Relaxed point defects in W2N (P63/mmc)

Each is one defect in a periodic cell, named by the atoms that it adds and removes. Nearby atoms may have rearranged, and its site needn't be the most stable one. Unless it was free, the lattice is the bulk crystal's, which may come from another functional.

One interstitial H atom (HN14W28), relaxed in r2SCAN with the lattice free:
43
Lattice="5.7109 4.9458 0 1.4277 -7.4187 0 0 0 -10.3153" pbc="T T T"
W 1.44 -4.104 -9.171
W 4.294 -4.103 -9.171
W 2.866 -1.632 -9.171
W 5.724 -1.629 -9.172
W 1.44 0.84 -9.172
W 4.295 0.842 -9.173
W 5.72 3.315 -9.172
N 1.441 -5.749 -7.749
N 2.867 -3.28 -7.743
N 5.718 -3.28 -7.749
N 1.442 -0.81 -7.749
N 4.294 -0.807 -7.743
N 2.867 1.667 -7.743
N 5.723 1.665 -7.743
W 1.443 -4.107 -6.309
W 4.295 -4.099 -6.309
W 2.863 -1.634 -6.309
W 5.706 -1.62 -6.32
W 1.457 0.85 -6.32
W 4.295 0.842 -6.314
W 5.72 3.295 -6.32
H 1.439 -7.401 -5.164
W 1.441 -5.733 -4.008
W 2.867 -3.28 -4.015
W 5.704 -3.288 -4.008
W 1.455 -0.819 -4.008
W 4.299 -0.805 -4.019
W 2.867 1.661 -4.019
W 5.718 1.668 -4.019
N 1.439 -4.103 -2.585
N 4.294 -4.105 -2.585
N 2.868 -1.631 -2.585
N 5.72 -1.628 -2.58
N 1.443 0.842 -2.58
N 4.295 0.842 -2.586
N 5.721 3.311 -2.58
W 1.441 -5.753 -1.156
W 2.867 -3.28 -1.156
W 5.722 -3.278 -1.156
W 1.438 -0.809 -1.156
W 4.295 -0.806 -1.158
W 2.867 1.665 -1.158
W 5.722 1.666 -1.158
